Relaxed surfaces of As7Ni6 (P-6m2)

Miller indices refer to the conventional cell with roughly a = 3.6 Å, c = 17.1 Å. A slab's termination, or an adsorbate's site, needn't be the most stable one. Unless it was free, the lattice is the bulk crystal's, which may come from another functional.

A (0001) slab (As7Ni6), relaxed in r2SCAN:
13
Lattice="3.621 0 0 -1.8105 3.1358 0 0 0 28.6127" pbc="T T F"
As 1.81 1.045 6.927
Ni 0 0 8.08
As 0 2.091 9.207
Ni 0 0 10.586
As 1.81 1.045 11.803
Ni 0 0 13.059
As 0 2.091 14.306
Ni 0 0 15.554
As 1.81 1.045 16.81
Ni 0 0 18.027
As 0 2.091 19.406
Ni 0 0 20.533
As 1.81 1.045 21.685
